Relaxed structures from a DFT study of interstitial Cl at the 1/2⟨110⟩ 60° dislocation in Cu (Fm-3m)

They can include metastable forms and reference structures, such as a clean host or a free molecule. Learned potentials proposed many of the starting structures, and made any amorphous part.

The host after the guest has left (Cu630), relaxed in PBEsol with the first 426 atoms held:
630
Lattice="38.3183 0 -0.6299 1.134 24.7042 0.6525 0 0 7.559" pbc="T T T"
Cu 18.339 0.992 -0.262
Cu 37.302 9.267 -0.253
Cu 19.851 2.97 -0.183
Cu 34.447 11.239 -0.177
Cu 25.798 4.902 -0.086
Cu 21.376 4.965 -0.121
Cu 16.905 5.121 -0.135
Cu 22.924 6.986 -0.073
Cu 27.272 6.958 -0.053
Cu 31.613 7.018 -0.056
Cu 18.603 7.118 -0.092
Cu 35.933 7.139 -0.117
Cu 33.022 9.123 -0.106
Cu 36.321 1.027 0.007
Cu 33.232 2.956 -0.027
Cu 37.722 3.107 0.033
Cu 30.205 4.933 -0.049
Cu 34.618 5.036 -0.019
Cu 24.434 9.028 -0.037
Cu 28.729 9.04 -0.048
Cu 20.152 9.137 -0.045
Cu 21.645 11.161 -0.004
Cu 1.882 7.311 0.271
Cu 2.519 1.179 0.718
Cu 0.779 5.183 0.729
Cu 39.147 21.733 0.676
Cu 3.948 3.23 0.837
Cu 7.054 1.239 0.867
Cu 38.01 13.446 0.908
Cu 16.083 1.089 0.986
Cu 11.574 1.232 0.953
Cu 8.514 3.272 1.002
Cu 5.376 5.264 1.049
Cu 36.582 11.314 0.997
Cu 17.604 3.058 1.067
Cu 13.071 3.241 1.051
Cu 19.151 5.034 1.129
Cu 14.624 5.216 1.125
Cu 9.965 5.306 1.124
Cu 38.073 7.225 1.056
Cu 35.164 9.186 1.094
Cu 23.59 4.921 1.154
Cu 28.002 4.907 1.194
Cu 32.408 4.977 1.225
Cu 20.756 7.04 1.176
Cu 25.098 6.959 1.198
Cu 29.444 6.98 1.209
Cu 33.777 7.071 1.185
Cu 16.478 7.215 1.163
Cu 8.213 7.37 1.197
Cu 12.332 7.409 1.169
Cu 26.582 9.021 1.222
Cu 22.288 9.067 1.22
Cu 30.876 9.075 1.191
Cu 18.027 9.23 1.212
Cu 13.807 9.441 1.219
Cu 9.595 9.493 1.25
Cu 35.471 3.026 1.258
Cu 36.843 5.107 1.274
Cu 5.38 9.435 1.33
Cu 19.519 11.247 1.256
Cu 6.79 11.538 1.327
Cu 15.279 11.455 1.26
Cu 11.032 11.574 1.276
Cu 16.753 13.47 1.3
Cu 8.23 13.638 1.325
Cu 12.496 13.624 1.302
Cu 18.243 15.485 1.344
Cu 9.696 15.72 1.333
Cu 13.987 15.659 1.337
Cu 6.839 17.767 1.347
Cu 3.883 19.775 1.335
Cu 2.234 23.81 1.326
Cu 4.005 7.338 1.35
Cu 2.533 11.462 1.442
Cu 3.964 13.57 1.393
Cu 1.111 15.571 1.445
Cu 5.401 15.675 1.358
Cu 2.503 17.683 1.365
Cu 15.524 17.684 1.382
Cu 11.186 17.778 1.36
Cu 17.148 19.687 1.429
Cu 8.288 19.837 1.367
Cu 12.703 19.811 1.406
Cu 5.296 21.849 1.355
Cu 9.753 21.882 1.421
Cu 6.732 23.905 1.412
Cu 1.119 9.351 1.524
Cu 14.21 21.822 1.469
Cu 15.713 23.815 1.548
Cu 11.227 23.913 1.505
Cu 0.26 1.11 1.93
Cu 38.3 23.733 1.927
Cu 1.669 3.186 1.986
Cu 38.663 17.619 2.031
Cu 4.785 1.219 2.052
Cu 9.318 1.248 2.18
Cu 13.827 1.177 2.232
Cu 6.231 3.251 2.2
Cu 3.078 5.236 2.17
Cu 38.716 11.397 2.162
Cu 37.29 15.494 2.156
Cu 18.339 0.992 2.257
Cu 19.851 2.97 2.336
Cu 15.343 3.156 2.32
Cu 10.794 3.279 2.294
Cu 37.302 9.267 2.267
Cu 34.447 11.239 2.343
Cu 25.798 4.902 2.434
Cu 21.376 4.965 2.399
Cu 16.905 5.121 2.384
Cu 7.662 5.286 2.365
Cu 12.299 5.29 2.387
Cu 22.924 6.986 2.447
Cu 18.603 7.118 2.427
Cu 35.933 7.139 2.403
Cu 14.389 7.326 2.424
Cu 10.282 7.41 2.438
Cu 33.022 9.123 2.414
Cu 36.321 1.027 2.526
Cu 33.232 2.956 2.492
Cu 30.205 4.933 2.47
Cu 34.618 5.036 2.501
Cu 27.272 6.958 2.466
Cu 31.613 7.018 2.463
Cu 6.117 7.343 2.503
Cu 24.434 9.028 2.483
Cu 28.729 9.04 2.472
Cu 20.152 9.137 2.475
Cu 15.915 9.339 2.473
Cu 7.49 9.461 2.54
Cu 11.7 9.499 2.49
Cu 21.645 11.161 2.515
Cu 17.398 11.351 2.517
Cu 13.156 11.537 2.525
Cu 37.722 3.107 2.552
Cu 4.665 11.505 2.634
Cu 8.911 11.566 2.556
Cu 18.872 13.364 2.558
Cu 6.098 13.609 2.611
Cu 10.362 13.648 2.569
Cu 14.627 13.561 2.56
Cu 16.121 15.583 2.602
Cu 7.548 15.706 2.6
Cu 11.843 15.705 2.593
Cu 4.669 17.732 2.61
Cu 13.359 17.744 2.632
Cu 9.011 17.784 2.611
Cu 1.675 19.72 2.579
Cu 6.086 19.815 2.609
Cu 10.493 19.836 2.647
Cu 3.066 21.799 2.589
Cu 7.524 21.876 2.647
Cu 4.482 23.87 2.623
Cu 3.256 9.406 2.669
Cu 1.828 13.517 2.715
Cu 3.254 15.63 2.651
Cu 17.672 17.601 2.65
Cu 14.919 19.76 2.68
Cu 16.449 21.751 2.742
Cu 11.98 21.866 2.709
Cu 8.982 23.918 2.724
Cu 1.882 7.311 2.79
Cu 17.964 23.725 2.821
Cu 13.468 23.881 2.791
Cu 2.519 1.179 3.238
Cu 0.779 5.183 3.249
Cu 39.147 21.733 3.195
Cu 7.054 1.239 3.387
Cu 3.948 3.23 3.357
Cu 38.01 13.446 3.427
Cu 16.083 1.089 3.505
Cu 11.574 1.232 3.472
Cu 8.514 3.272 3.521
Cu 36.582 11.314 3.517
Cu 17.604 3.058 3.587
Cu 13.071 3.241 3.571
Cu 19.151 5.034 3.649
Cu 14.624 5.216 3.644
Cu 5.376 5.264 3.569
Cu 9.965 5.306 3.644
Cu 38.073 7.225 3.576
Cu 35.164 9.186 3.614
Cu 23.59 4.921 3.674
Cu 28.002 4.907 3.713
Cu 32.408 4.977 3.744
Cu 20.756 7.04 3.696
Cu 25.098 6.959 3.718
Cu 29.444 6.98 3.729
Cu 33.777 7.071 3.705
Cu 16.478 7.215 3.683
Cu 8.213 7.37 3.717
Cu 12.332 7.409 3.689
Cu 26.582 9.021 3.741
Cu 22.288 9.067 3.739
Cu 30.876 9.075 3.711
Cu 18.027 9.23 3.732
Cu 13.807 9.441 3.739
Cu 35.471 3.026 3.777
Cu 36.843 5.107 3.793
Cu 5.38 9.435 3.849
Cu 9.595 9.493 3.769
Cu 19.519 11.247 3.776
Cu 6.79 11.538 3.847
Cu 15.279 11.455 3.779
Cu 11.032 11.574 3.796
Cu 16.753 13.47 3.819
Cu 8.23 13.638 3.844
Cu 12.496 13.624 3.822
Cu 2.234 23.81 3.846
Cu 4.005 7.338 3.87
Cu 3.964 13.57 3.913
Cu 18.243 15.485 3.864
Cu 5.401 15.675 3.878
Cu 9.696 15.72 3.853
Cu 13.987 15.659 3.857
Cu 2.503 17.683 3.885
Cu 15.524 17.684 3.902
Cu 6.839 17.767 3.866
Cu 11.186 17.778 3.88
Cu 17.148 19.687 3.948
Cu 3.883 19.775 3.854
Cu 8.288 19.837 3.887
Cu 12.703 19.811 3.925
Cu 5.296 21.849 3.875
Cu 9.753 21.882 3.941
Cu 6.732 23.905 3.932
Cu 1.119 9.351 4.043
Cu 2.533 11.462 3.961
Cu 1.111 15.571 3.965
Cu 14.21 21.822 3.989
Cu 11.227 23.913 4.024
Cu 15.713 23.815 4.068
Cu 0.26 1.11 4.449
Cu 38.3 23.733 4.447
Cu 1.669 3.186 4.505
Cu 38.663 17.619 4.55
Cu 4.785 1.219 4.571
Cu 9.318 1.248 4.7
Cu 6.231 3.251 4.719
Cu 3.078 5.236 4.69
Cu 38.716 11.397 4.681
Cu 37.29 15.494 4.676
Cu 18.339 0.992 4.777
Cu 13.827 1.177 4.751
Cu 15.343 3.156 4.84
Cu 10.794 3.279 4.814
Cu 37.302 9.267 4.786
Cu 19.851 2.97 4.856
Cu 21.376 4.965 4.919
Cu 16.905 5.121 4.904
Cu 7.662 5.286 4.885
Cu 12.299 5.29 4.907
Cu 18.603 7.118 4.947
Cu 35.933 7.139 4.922
Cu 14.389 7.326 4.943
Cu 33.022 9.123 4.934
Cu 34.447 11.239 4.862
Cu 36.321 1.027 5.046
Cu 33.232 2.956 5.012
Cu 25.798 4.902 4.953
Cu 30.205 4.933 4.99
Cu 34.618 5.036 5.02
Cu 22.924 6.986 4.966
Cu 27.272 6.958 4.986
Cu 31.613 7.018 4.983
Cu 6.117 7.343 5.022
Cu 10.282 7.41 4.958
Cu 24.434 9.028 5.003
Cu 28.729 9.04 4.992
Cu 20.152 9.137 4.994
Cu 15.915 9.339 4.992
Cu 11.7 9.499 5.01
Cu 21.645 11.161 5.035
Cu 17.398 11.351 5.037
Cu 13.156 11.537 5.045
Cu 37.722 3.107 5.072
Cu 7.49 9.461 5.06
Cu 8.911 11.566 5.076
Cu 18.872 13.364 5.078
Cu 6.098 13.609 5.131
Cu 10.362 13.648 5.089
Cu 14.627 13.561 5.08
Cu 16.121 15.583 5.122
Cu 7.548 15.706 5.12
Cu 11.843 15.705 5.113
Cu 4.669 17.732 5.129
Cu 9.011 17.784 5.13
Cu 1.675 19.72 5.099
Cu 6.086 19.815 5.129
Cu 3.066 21.799 5.109
Cu 4.482 23.87 5.142
Cu 3.256 9.406 5.188
Cu 4.665 11.505 5.153
Cu 1.828 13.517 5.234
Cu 3.254 15.63 5.17
Cu 17.672 17.601 5.17
Cu 13.359 17.744 5.151
Cu 10.493 19.836 5.167
Cu 14.919 19.76 5.199
Cu 7.524 21.876 5.167
Cu 11.98 21.866 5.229
Cu 8.982 23.918 5.244
Cu 1.882 7.311 5.31
Cu 16.449 21.751 5.262
Cu 17.964 23.725 5.341
Cu 13.468 23.881 5.311
Cu 39.147 21.733 5.715
Cu 2.519 1.179 5.758
Cu 0.779 5.183 5.768
Cu 7.054 1.239 5.907
Cu 3.948 3.23 5.877
Cu 38.01 13.446 5.947
Cu 16.083 1.089 6.025
Cu 11.574 1.232 5.992
Cu 8.514 3.272 6.041
Cu 36.582 11.314 6.036
Cu 17.604 3.058 6.107
Cu 13.071 3.241 6.09
Cu 5.376 5.264 6.088
Cu 38.073 7.225 6.096
Cu 35.164 9.186 6.133
Cu 23.59 4.921 6.194
Cu 28.002 4.907 6.233
Cu 19.151 5.034 6.168
Cu 14.624 5.216 6.164
Cu 9.965 5.306 6.164
Cu 20.756 7.04 6.215
Cu 25.098 6.959 6.237
Cu 29.444 6.98 6.249
Cu 33.777 7.071 6.224
Cu 16.478 7.215 6.202
Cu 8.213 7.37 6.236
Cu 12.332 7.409 6.209
Cu 30.876 9.075 6.231
Cu 35.471 3.026 6.297
Cu 32.408 4.977 6.264
Cu 36.843 5.107 6.313
Cu 26.582 9.021 6.261
Cu 22.288 9.067 6.259
Cu 18.027 9.23 6.251
Cu 13.807 9.441 6.258
Cu 9.595 9.493 6.289
Cu 19.519 11.247 6.296
Cu 15.279 11.455 6.299
Cu 11.032 11.574 6.316
Cu 16.753 13.47 6.339
Cu 12.496 13.624 6.342
Cu 4.005 7.338 6.389
Cu 5.38 9.435 6.369
Cu 6.79 11.538 6.367
Cu 3.964 13.57 6.433
Cu 8.23 13.638 6.364
Cu 18.243 15.485 6.384
Cu 5.401 15.675 6.397
Cu 9.696 15.72 6.373
Cu 13.987 15.659 6.377
Cu 2.503 17.683 6.404
Cu 15.524 17.684 6.422
Cu 6.839 17.767 6.386
Cu 11.186 17.778 6.4
Cu 3.883 19.775 6.374
Cu 8.288 19.837 6.406
Cu 12.703 19.811 6.445
Cu 5.296 21.849 6.395
Cu 2.234 23.81 6.365
Cu 2.533 11.462 6.481
Cu 1.111 15.571 6.484
Cu 17.148 19.687 6.468
Cu 14.21 21.822 6.509
Cu 9.753 21.882 6.461
Cu 6.732 23.905 6.452
Cu 11.227 23.913 6.544
Cu 1.119 9.351 6.563
Cu 15.713 23.815 6.588
Cu 0.26 1.11 6.969
Cu 1.669 3.186 7.025
Cu 38.3 23.733 6.966
Cu 4.785 1.219 7.091
Cu 38.663 17.619 7.07
Cu 9.318 1.248 7.22
Cu 6.231 3.251 7.239
Cu 3.078 5.236 7.209
Cu 38.716 11.397 7.201
Cu 37.29 15.494 7.196
Cu 13.827 1.177 7.271
Cu 10.794 3.279 7.334
Cu 15.343 3.156 7.359
Cu 7.662 5.286 7.405
Cu 12.299 5.29 7.426
Cu 6.117 7.343 7.542
Cu 14.389 7.326 7.463
Cu 10.282 7.41 7.478
Cu 15.915 9.339 7.512
Cu 11.7 9.499 7.53
Cu 7.49 9.461 7.58
Cu 17.398 11.351 7.556
Cu 13.156 11.537 7.565
Cu 8.911 11.566 7.595
Cu 18.872 13.364 7.599
Cu 10.362 13.648 7.61
Cu 14.627 13.561 7.599
Cu 16.121 15.583 7.641
Cu 7.548 15.706 7.64
Cu 11.843 15.705 7.633
Cu 4.669 17.732 7.649
Cu 1.675 19.72 7.619
Cu 6.086 19.815 7.648
Cu 3.066 21.799 7.628
Cu 3.256 9.406 7.708
Cu 4.665 11.505 7.673
Cu 6.098 13.609 7.651
Cu 3.254 15.63 7.69
Cu 17.672 17.601 7.689
Cu 13.359 17.744 7.671
Cu 9.011 17.784 7.651
Cu 10.493 19.836 7.686
Cu 14.919 19.76 7.72
Cu 7.524 21.876 7.688
Cu 11.98 21.866 7.75
Cu 4.482 23.87 7.662
Cu 1.828 13.517 7.754
Cu 16.449 21.751 7.781
Cu 8.982 23.918 7.763
Cu 13.468 23.881 7.83
Cu 17.964 23.725 7.86
Cu 22.832 0.849 -0.229
Cu 27.32 0.823 -0.155
Cu 31.819 0.883 -0.056
Cu 24.317 2.868 -0.146
Cu 28.772 2.868 -0.082
Cu 30.176 11.139 -0.064
Cu 31.608 13.244 -0.091
Cu 25.912 11.091 -0.016
Cu 23.116 13.19 0.029
Cu 27.36 13.18 -0.006
Cu 28.777 15.286 0.007
Cu 30.15 17.4 0.035
Cu 24.568 15.238 0.063
Cu 20.354 15.375 0.083
Cu 25.974 17.339 0.115
Cu 21.869 17.39 0.132
Cu 24.025 19.441 0.17
Cu 28.65 19.459 0.202
Cu 25.515 21.459 0.269
Cu 22.476 23.546 0.329
Cu 33.241 19.514 0.44
Cu 30.079 21.493 0.381
Cu 26.987 23.493 0.388
Cu 31.522 23.528 0.526
Cu 34.639 21.572 0.592
Cu 36.044 23.651 0.636
Cu 37.773 19.651 0.664
Cu 36.519 17.538 0.843
Cu 20.589 0.906 1.011
Cu 35.155 15.408 1.003
Cu 25.074 0.823 1.061
Cu 22.088 2.905 1.091
Cu 26.544 2.857 1.143
Cu 32.311 11.181 1.15
Cu 33.741 13.293 1.095
Cu 29.57 0.841 1.158
Cu 34.068 0.947 1.238
Cu 31.001 2.901 1.207
Cu 28.043 11.108 1.226
Cu 29.481 13.21 1.22
Cu 30.89 15.311 1.211
Cu 32.264 17.403 1.167
Cu 23.778 11.106 1.253
Cu 25.24 13.164 1.276
Cu 20.992 13.263 1.296
Cu 22.46 15.28 1.336
Cu 26.672 15.254 1.301
Cu 23.922 17.324 1.386
Cu 28.05 17.378 1.353
Cu 19.789 17.499 1.394
Cu 26.353 19.438 1.436
Cu 21.692 19.503 1.431
Cu 30.937 19.481 1.535
Cu 23.237 21.485 1.509
Cu 18.7 21.659 1.491
Cu 27.796 21.473 1.568
Cu 24.729 23.501 1.611
Cu 20.22 23.629 1.574
Cu 29.253 23.505 1.708
Cu 32.362 21.516 1.752
Cu 35.529 19.575 1.858
Cu 36.9 21.653 1.904
Cu 33.786 23.576 1.853
Cu 34.389 17.447 2.24
Cu 22.832 0.849 2.291
Cu 35.876 13.363 2.261
Cu 27.32 0.823 2.365
Cu 24.317 2.868 2.373
Cu 28.773 2.868 2.437
Cu 31.608 13.244 2.428
Cu 33.018 15.345 2.382
Cu 31.819 0.883 2.463
Cu 25.912 11.091 2.504
Cu 30.176 11.139 2.456
Cu 23.116 13.19 2.549
Cu 27.36 13.18 2.514
Cu 28.777 15.286 2.526
Cu 24.568 15.237 2.582
Cu 20.353 15.375 2.603
Cu 25.974 17.339 2.635
Cu 30.15 17.399 2.555
Cu 21.869 17.39 2.652
Cu 24.024 19.441 2.69
Cu 28.65 19.459 2.721
Cu 19.401 19.597 2.692
Cu 25.515 21.459 2.789
Cu 20.964 21.561 2.758
Cu 22.476 23.546 2.849
Cu 30.079 21.493 2.9
Cu 26.987 23.493 2.908
Cu 33.24 19.514 2.96
Cu 31.523 23.528 3.046
Cu 34.639 21.572 3.111
Cu 37.773 19.652 3.184
Cu 36.044 23.651 3.156
Cu 36.519 17.538 3.363
Cu 20.589 0.906 3.531
Cu 35.155 15.408 3.523
Cu 25.074 0.823 3.581
Cu 22.088 2.905 3.611
Cu 33.741 13.293 3.614
Cu 29.57 0.841 3.678
Cu 26.544 2.857 3.663
Cu 31.001 2.901 3.727
Cu 28.043 11.108 3.746
Cu 32.311 11.181 3.669
Cu 29.481 13.21 3.739
Cu 30.89 15.311 3.731
Cu 32.264 17.403 3.686
Cu 34.068 0.948 3.757
Cu 23.778 11.106 3.772
Cu 25.24 13.164 3.796
Cu 20.992 13.263 3.815
Cu 26.672 15.254 3.82
Cu 22.46 15.28 3.855
Cu 23.922 17.324 3.906
Cu 28.05 17.378 3.872
Cu 19.789 17.499 3.914
Cu 26.353 19.438 3.955
Cu 21.692 19.503 3.951
Cu 23.237 21.485 4.029
Cu 18.7 21.659 4.011
Cu 30.937 19.481 4.054
Cu 27.796 21.472 4.088
Cu 24.729 23.501 4.131
Cu 20.22 23.629 4.094
Cu 29.253 23.505 4.228
Cu 32.363 21.516 4.272
Cu 35.529 19.575 4.378
Cu 36.9 21.653 4.424
Cu 33.786 23.576 4.373
Cu 22.832 0.849 4.81
Cu 35.876 13.363 4.781
Cu 34.389 17.447 4.76
Cu 27.32 0.823 4.885
Cu 24.317 2.868 4.893
Cu 31.608 13.244 4.948
Cu 33.018 15.345 4.902
Cu 31.819 0.883 4.983
Cu 28.772 2.868 4.957
Cu 25.912 11.091 5.023
Cu 30.176 11.139 4.976
Cu 27.36 13.18 5.034
Cu 28.777 15.286 5.046
Cu 23.116 13.19 5.069
Cu 24.568 15.237 5.102
Cu 20.353 15.375 5.122
Cu 30.15 17.399 5.075
Cu 25.974 17.339 5.155
Cu 21.869 17.39 5.172
Cu 24.025 19.441 5.209
Cu 28.65 19.459 5.241
Cu 19.401 19.597 5.212
Cu 25.515 21.459 5.309
Cu 20.964 21.561 5.278
Cu 30.079 21.493 5.42
Cu 22.476 23.546 5.369
Cu 26.987 23.493 5.428
Cu 33.241 19.514 5.479
Cu 34.639 21.572 5.631
Cu 31.523 23.528 5.566
Cu 37.774 19.651 5.704
Cu 36.044 23.651 5.675
Cu 36.519 17.538 5.883
Cu 35.155 15.408 6.043
Cu 25.074 0.823 6.1
Cu 20.589 0.906 6.051
Cu 22.087 2.905 6.131
Cu 33.741 13.293 6.134
Cu 29.57 0.841 6.197
Cu 26.544 2.857 6.183
Cu 31.001 2.901 6.247
Cu 32.311 11.181 6.189
Cu 32.264 17.403 6.206
Cu 34.068 0.948 6.277
Cu 23.778 11.106 6.292
Cu 28.044 11.108 6.265
Cu 25.24 13.164 6.316
Cu 29.481 13.21 6.259
Cu 20.992 13.263 6.335
Cu 26.672 15.254 6.34
Cu 30.89 15.311 6.251
Cu 22.46 15.28 6.375
Cu 23.922 17.324 6.425
Cu 28.05 17.378 6.392
Cu 19.789 17.499 6.433
Cu 26.353 19.438 6.475
Cu 21.692 19.503 6.471
Cu 23.237 21.485 6.548
Cu 18.7 21.659 6.53
Cu 30.937 19.481 6.574
Cu 27.796 21.473 6.608
Cu 20.22 23.629 6.613
Cu 24.729 23.501 6.65
Cu 29.253 23.505 6.747
Cu 32.363 21.516 6.792
Cu 35.529 19.575 6.897
Cu 36.9 21.653 6.944
Cu 33.786 23.576 6.892
Cu 35.876 13.363 7.3
Cu 34.389 17.447 7.28
Cu 33.018 15.345 7.421
Cu 19.401 19.597 7.732
Cu 20.964 21.561 7.797

The defect in the perfect supercell (ClCu243), relaxed in PBEsol with the first 33 atoms held:
244
Lattice="19.6389 0 1.2598 10.9105 18.5157 1.2598 0 0 7.559" pbc="T T T"
Cu 8.001 2.057 1.26
Cu 5.092 4.115 1.26
Cu 9.456 4.115 1.26
Cu 7.274 4.115 2.52
Cu 4.364 6.172 2.52
Cu 13.093 6.172 2.52
Cu 21.821 6.172 2.52
Cu 18.912 8.229 2.52
Cu 8.001 2.057 3.78
Cu 5.092 4.115 3.78
Cu 9.456 4.115 3.78
Cu 16.729 8.229 3.78
Cu 21.094 8.229 3.78
Cu 18.184 10.287 3.78
Cu 7.274 4.115 5.039
Cu 4.364 6.172 5.039
Cu 13.093 6.172 5.039
Cu 21.821 6.172 5.039
Cu 18.912 8.229 5.039
Cu 8.001 2.057 6.299
Cu 5.092 4.115 6.299
Cu 9.456 4.115 6.299
Cu 16.729 8.229 6.299
Cu 21.094 8.229 6.299
Cu 18.184 10.287 6.299
Cu 7.274 4.115 7.559
Cu 4.364 6.172 7.559
Cu 13.093 6.172 7.559
Cu 21.821 6.172 7.559
Cu 18.912 8.229 7.559
Cu 16.729 8.229 8.819
Cu 21.094 8.229 8.819
Cu 18.184 10.287 8.819
Cu 2.238 0.019 1.264
Cu 6.563 0.004 1.259
Cu 10.905 0.003 1.256
Cu 15.249 0.064 1.282
Cu 3.66 2.068 1.263
Cu 12.362 2.06 1.256
Cu 16.719 2.115 1.26
Cu 13.815 4.13 1.261
Cu 6.546 6.157 1.26
Cu 10.914 6.158 1.261
Cu 15.272 6.186 1.26
Cu 8.002 8.193 1.259
Cu 12.37 8.214 1.263
Cu 9.466 10.226 1.264
Cu 13.824 10.283 1.261
Cu 10.934 12.289 1.284
Cu 12.427 14.399 1.282
Cu 4.396 0.006 2.522
Cu 8.73 0.003 2.517
Cu 13.065 0.017 2.517
Cu 1.454 2.056 2.512
Cu 5.829 2.061 2.521
Cu 10.179 2.061 2.516
Cu 14.534 2.09 2.523
Cu 18.91 2.116 2.524
Cu 2.909 4.114 2.519
Cu 11.636 4.111 2.517
Cu 15.995 4.145 2.522
Cu 20.369 4.139 2.522
Cu 8.73 6.156 2.52
Cu 17.455 6.188 2.521
Cu 5.816 8.203 2.523
Cu 10.191 8.197 2.524
Cu 14.548 8.232 2.518
Cu 23.257 8.203 2.519
Cu 7.272 10.225 2.526
Cu 24.672 10.202 2.519
Cu 11.651 10.256 2.526
Cu 16.006 10.283 2.518
Cu 20.354 10.281 2.521
Cu 26.042 12.139 2.495
Cu 13.117 12.328 2.523
Cu 17.455 12.341 2.519
Cu 21.786 12.334 2.52
Cu 10.214 14.38 2.541
Cu 14.578 14.399 2.528
Cu 18.905 14.399 2.523
Cu 23.218 14.39 2.523
Cu 16.029 16.461 2.522
Cu 20.353 16.46 2.522
Cu 24.658 16.458 2.544
Cu 17.395 0.134 2.584
Cu 8.792 12.199 2.591
Cu 11.796 16.443 2.59
Cu 27.344 13.957 2.797
Cu 29.417 16.889 2.802
Cu 10.905 18.507 3.745
Cu 2.197 0.003 3.767
Cu 6.565 0.003 3.78
Cu 10.893 0.009 3.775
Cu 15.237 0.031 3.778
Cu 3.642 2.06 3.776
Cu 12.351 2.07 3.774
Cu 16.706 2.122 3.804
Cu 13.812 4.134 3.777
Cu 18.181 4.144 3.783
Cu 6.546 6.162 3.781
Cu 10.916 6.154 3.778
Cu 15.271 6.189 3.778
Cu 19.64 6.182 3.781
Cu 8.004 8.198 3.783
Cu 12.373 8.212 3.78
Cu 9.481 10.217 3.807
Cu 13.832 10.275 3.779
Cu 22.526 10.275 3.784
Cu 10.949 12.313 3.788
Cu 15.291 12.335 3.779
Cu 19.621 12.34 3.781
Cu 23.948 12.324 3.786
Cu 12.407 14.375 3.787
Cu 16.744 14.4 3.781
Cu 21.067 14.398 3.784
Cu 25.312 14.412 3.844
Cu 13.892 16.457 3.807
Cu 18.191 16.46 3.779
Cu 22.512 16.461 3.786
Cu 26.879 16.476 3.792
Cu 0.026 0.034 5.033
Cu 4.391 0.006 5.031
Cu 8.731 0.003 5.04
Cu 13.059 0.022 5.025
Cu 1.464 2.069 5.037
Cu 5.827 2.061 5.036
Cu 10.18 2.059 5.04
Cu 14.523 2.106 5.03
Cu 18.912 2.07 5.027
Cu 2.912 4.117 5.037
Cu 11.637 4.112 5.04
Cu 20.367 4.12 5.036
Cu 15.989 4.157 5.044
Cu 8.731 6.155 5.039
Cu 17.455 6.189 5.039
Cu 5.819 8.224 5.037
Cu 10.196 8.187 5.046
Cu 14.549 8.232 5.04
Cu 23.277 8.231 5.04
Cu 11.66 10.244 5.038
Cu 7.276 10.273 5.03
Cu 16.005 10.284 5.042
Cu 20.358 10.283 5.041
Cu 24.732 10.288 5.034
Cu 13.125 12.323 5.035
Cu 17.453 12.34 5.042
Cu 21.791 12.338 5.044
Cu 26.192 12.351 5.009
Cu 10.218 14.377 5.024
Cu 14.591 14.393 5.036
Cu 18.903 14.399 5.041
Cu 16.039 16.459 5.046
Cu 20.346 16.459 5.039
Cu 24.688 16.482 5.04
Cu 17.436 0.047 5.056
Cu 8.752 12.293 5.058
Cu 23.21 14.402 5.065
Cu 27.642 14.405 5.093
Cu 11.694 16.453 5.055
Cu 29.094 16.453 5.094
Cu 2.243 0.023 6.285
Cu 6.561 0.004 6.297
Cu 10.904 0.002 6.3
Cu 15.233 0.105 6.25
Cu 3.663 2.07 6.294
Cu 12.36 2.062 6.299
Cu 16.721 2.111 6.3
Cu 13.812 4.133 6.301
Cu 18.182 4.141 6.291
Cu 6.546 6.163 6.296
Cu 10.916 6.153 6.302
Cu 15.27 6.191 6.301
Cu 19.639 6.181 6.296
Cu 8.005 8.203 6.292
Cu 12.373 8.212 6.303
Cu 9.468 10.233 6.304
Cu 13.826 10.282 6.303
Cu 22.544 10.285 6.297
Cu 10.947 12.253 6.267
Cu 15.281 12.341 6.304
Cu 19.622 12.34 6.301
Cu 23.99 12.342 6.29
Cu 12.463 14.396 6.267
Cu 16.744 14.398 6.303
Cu 21.056 14.4 6.307
Cu 25.408 14.406 6.317
Cu 13.871 16.465 6.304
Cu 18.193 16.459 6.302
Cu 22.496 16.465 6.289
Cu 26.879 16.484 6.275
Cu 0.144 0.205 7.53
Cu 18.916 2.122 7.543
Cu 7.272 10.223 7.547
Cu 10.437 14.225 7.466
Cu 27.575 14.295 7.465
Cu 24.614 16.461 7.511
Cu 29.176 16.555 7.465
Cu 4.399 0.01 7.558
Cu 8.732 0.003 7.558
Cu 13.085 0.004 7.556
Cu 17.46 0.081 7.572
Cu 1.514 2.141 7.556
Cu 5.832 2.062 7.559
Cu 10.18 2.059 7.558
Cu 14.534 2.096 7.561
Cu 2.928 4.141 7.559
Cu 11.637 4.109 7.561
Cu 15.996 4.147 7.559
Cu 20.371 4.143 7.554
Cu 8.73 6.158 7.557
Cu 17.456 6.186 7.557
Cu 5.816 8.202 7.554
Cu 10.19 8.196 7.56
Cu 14.548 8.234 7.561
Cu 23.274 8.226 7.558
Cu 11.65 10.252 7.566
Cu 16.006 10.284 7.561
Cu 20.357 10.283 7.557
Cu 24.722 10.274 7.559
Cu 8.729 12.26 7.574
Cu 13.102 12.337 7.562
Cu 17.452 12.341 7.562
Cu 21.795 12.337 7.553
Cu 26.161 12.31 7.557
Cu 14.584 14.4 7.564
Cu 18.898 14.398 7.564
Cu 23.225 14.392 7.563
Cu 11.716 16.484 7.573
Cu 16.032 16.463 7.561
Cu 20.35 16.459 7.563
Cu 26.616 16.662 8.708
Cu 18.182 4.15 8.817
Cu 19.64 6.186 8.819
Cu 22.523 10.274 8.816
Cu 15.28 12.341 8.82
Cu 19.624 12.34 8.818
Cu 23.945 12.32 8.808
Cu 16.739 14.4 8.823
Cu 21.063 14.396 8.821
Cu 25.383 14.374 8.836
Cu 13.879 16.468 8.82
Cu 18.191 16.461 8.822
Cu 22.508 16.456 8.823
Cl 28.336 15.457 9.262
